Relaxed structures: P63/mmc PtSb(10-10) on I41/a BaWO4(001)

4 cells of PtSb(10-10) on 3 of BaWO4(001), with [0001] along [100]; the film is strained by +1.6% and +1.1% in the plane and −1.4% along its normal. The learned potential PET-MAD placed the film on the substrate, for up to three pairs of terminations. DFT then relaxed up to 6 Å on each side of the interface, with the rest of the substrate held and the rest of the film rigid, and the same atoms of each slab alone.

The interface (18 Ba, 72 O, 32 Pt, 32 Sb and 18 W atoms), relaxed in r2SCAN+rVV10:
172
Lattice="5.609 0 0 0 16.8271 0 0 0 46.08" pbc="T T F"
O 4.385 2.014 6.651
O 1.208 3.602 6.651
O 4.385 7.623 6.651
O 1.208 9.211 6.651
O 4.385 13.232 6.651
O 1.208 14.82 6.651
Ba 2.805 -0.002 7.571
Ba 2.805 5.607 7.571
Ba 2.805 11.217 7.571
W 5.605 2.802 7.656
W 5.605 8.411 7.656
W 5.605 14.021 7.656
O 0.81 1.493 8.59
O 4.795 4.106 8.601
O 0.81 7.102 8.59
O 4.795 9.715 8.601
O 0.81 12.711 8.59
O 4.795 15.324 8.601
O 3.533 1.507 9.727
O 2.076 4.098 9.725
O 3.533 7.116 9.727
O 2.076 9.707 9.725
O 3.533 12.725 9.727
O 2.076 15.316 9.725
Ba 0.001 0 10.713
W 2.805 2.803 10.715
Ba 0.001 5.609 10.713
W 2.805 8.412 10.715
Ba 0.001 11.218 10.713
W 2.805 14.021 10.715
O 1.509 2.088 11.712
O 4.1 3.521 11.712
O 1.509 7.697 11.712
O 4.1 9.13 11.712
O 1.509 13.306 11.712
O 4.1 14.739 11.712
O 4.1 0.717 12.852
O 1.509 4.892 12.852
O 4.1 6.326 12.852
O 1.509 10.501 12.852
O 4.1 11.935 12.852
O 1.509 16.11 12.852
W 2.804 0 13.852
Ba 0 2.804 13.852
W 2.804 5.609 13.852
Ba 0 8.414 13.852
W 2.804 11.218 13.852
Ba 0 14.023 13.852
O 2.088 1.295 14.852
O 3.521 4.314 14.852
O 2.088 6.904 14.852
O 3.521 9.923 14.852
O 2.088 12.514 14.852
O 3.521 15.532 14.852
O 4.892 1.295 15.992
O 0.717 4.314 15.992
O 4.892 6.904 15.992
O 0.717 9.923 15.992
O 4.892 12.514 15.992
O 0.717 15.532 15.992
W 0 0 16.992
Ba 2.804 2.804 16.992
W 0 5.609 16.992
Ba 2.804 8.414 16.992
W 0 11.218 16.992
Ba 2.804 14.023 16.992
O 1.295 0.717 17.992
O 4.314 4.892 17.992
O 1.295 6.326 17.992
O 4.314 10.501 17.992
O 1.295 11.935 17.992
O 4.314 16.11 17.992
O 4.314 2.088 19.133
O 1.295 3.521 19.133
O 4.314 7.697 19.133
O 1.295 9.13 19.133
O 4.314 13.306 19.133
O 1.295 14.739 19.133
Ba 2.805 0.006 20.123
W 5.607 2.808 20.132
Ba 2.8 5.616 20.11
W 5.606 8.419 20.134
Ba 2.8 11.212 20.117
W 0.003 14.019 20.135
O 0.733 1.518 21.125
O 4.871 4.099 21.121
O 0.745 7.141 21.128
O 4.887 9.721 21.126
O 0.757 12.743 21.132
O 4.889 15.32 21.125
O 3.673 12.752 22.143
O 3.604 1.522 22.223
O 2.001 4.143 22.202
O 3.628 7.148 22.166
O 2.007 9.747 22.265
O 2.034 15.349 22.258
W 2.863 14.014 23.135
W 2.793 2.837 23.156
W 2.813 8.405 23.16
Ba 5.592 0.02 23.258
Ba 5.578 5.612 23.258
Ba 5.588 11.199 23.295
O 1.545 2.074 24.149
O 1.667 13.163 24.135
O 3.998 3.603 24.19
O 1.606 7.579 24.155
O 4.038 9.142 24.196
O 4.089 14.74 24.172
Sb 0.783 9.143 26.718
Sb 0.793 0.742 26.797
Sb 0.829 4.93 26.764
Sb 0.756 13.371 26.768
Pt 2.193 2.838 27.906
Pt 5.008 2.849 27.898
Pt 5.013 7.043 27.857
Pt 2.192 7.05 27.884
Pt 4.998 11.239 27.873
Pt 2.174 11.257 27.892
Pt 2.174 15.455 27.912
Pt 4.992 15.471 27.93
Sb 3.592 9.15 28.85
Sb 3.587 0.739 28.882
Sb 3.602 4.952 28.861
Sb 3.587 13.347 28.875
Sb 0.783 2.845 30.222
Sb 0.781 7.046 30.2
Sb 0.778 11.247 30.203
Sb 0.788 15.459 30.228
Pt 2.196 0.744 31.32
Pt 4.98 0.742 31.32
Pt 2.198 4.949 31.309
Pt 4.981 4.944 31.317
Pt 2.193 9.143 31.311
Pt 4.976 9.143 31.306
Pt 2.193 13.347 31.314
Pt 4.976 13.356 31.319
Sb 3.587 2.839 32.454
Sb 3.587 7.046 32.454
Sb 3.587 11.253 32.454
Sb 3.587 15.46 32.454
Sb 0.783 0.736 33.673
Sb 0.783 4.943 33.673
Sb 0.783 9.15 33.673
Sb 0.783 13.357 33.673
Pt 2.178 2.838 34.825
Pt 4.993 2.84 34.824
Pt 2.178 7.045 34.825
Pt 4.993 7.046 34.824
Pt 2.178 11.252 34.825
Pt 4.993 11.253 34.824
Pt 2.178 15.458 34.825
Pt 4.993 15.46 34.824
Sb 3.586 0.734 35.949
Sb 3.586 4.941 35.949
Sb 3.586 9.148 35.949
Sb 3.586 13.354 35.949
Sb 0.784 2.836 37.264
Sb 0.784 7.042 37.264
Sb 0.784 11.249 37.264
Sb 0.784 15.456 37.264
Pt 2.197 0.728 38.257
Pt 4.974 0.733 38.253
Pt 2.197 4.935 38.257
Pt 4.974 4.94 38.253
Pt 2.197 9.142 38.257
Pt 4.974 9.146 38.253
Pt 2.197 13.348 38.257
Pt 4.974 13.353 38.253
Sb 3.589 2.837 39.438
Sb 3.589 7.043 39.438
Sb 3.589 11.25 39.438
Sb 3.589 15.457 39.438

The strained slab of P63/mmc PtSb(10-10) alone (32 Pt and 32 Sb atoms), relaxed in r2SCAN+rVV10:
64
Lattice="5.609 0 0 0 16.8271 0 0 0 25.92" pbc="T T F"
Sb 0.784 0.736 6.633
Sb 0.784 4.943 6.632
Sb 0.784 9.149 6.632
Sb 0.784 13.356 6.633
Pt 2.177 2.839 7.787
Pt 5.001 2.838 7.787
Pt 2.177 7.046 7.787
Pt 5.001 7.045 7.787
Pt 2.177 11.253 7.787
Pt 5.001 11.251 7.787
Pt 2.177 15.46 7.787
Pt 5.001 15.459 7.787
Sb 3.589 0.736 8.758
Sb 3.588 4.942 8.758
Sb 3.588 9.149 8.758
Sb 3.589 13.356 8.758
Sb 0.784 2.841 10.105
Sb 0.784 7.048 10.105
Sb 0.785 11.255 10.105
Sb 0.785 15.461 10.105
Pt 2.197 0.738 11.209
Pt 4.981 0.738 11.208
Pt 2.196 4.944 11.209
Pt 4.981 4.945 11.208
Pt 2.197 9.151 11.209
Pt 4.981 9.152 11.209
Pt 2.197 13.358 11.209
Pt 4.981 13.358 11.209
Sb 3.589 2.842 12.352
Sb 3.589 7.048 12.352
Sb 3.589 11.255 12.352
Sb 3.589 15.462 12.352
Sb 0.784 0.739 13.571
Sb 0.784 4.945 13.571
Sb 0.784 9.152 13.571
Sb 0.784 13.359 13.571
Pt 2.18 2.841 14.723
Pt 4.995 2.842 14.721
Pt 2.18 7.047 14.723
Pt 4.995 7.049 14.721
Pt 2.18 11.254 14.723
Pt 4.995 11.256 14.721
Pt 2.18 15.461 14.723
Pt 4.995 15.463 14.721
Sb 3.587 0.737 15.847
Sb 3.587 4.944 15.847
Sb 3.587 9.15 15.847
Sb 3.587 13.357 15.847
Sb 0.786 2.838 17.162
Sb 0.786 7.045 17.162
Sb 0.786 11.252 17.162
Sb 0.786 15.459 17.162
Pt 2.199 0.731 18.155
Pt 4.976 0.735 18.151
Pt 2.199 4.938 18.155
Pt 4.976 4.942 18.151
Pt 2.199 9.144 18.155
Pt 4.976 9.149 18.151
Pt 2.199 13.351 18.155
Pt 4.976 13.356 18.151
Sb 3.591 2.839 19.336
Sb 3.591 7.046 19.336
Sb 3.591 11.253 19.336
Sb 3.591 15.46 19.336
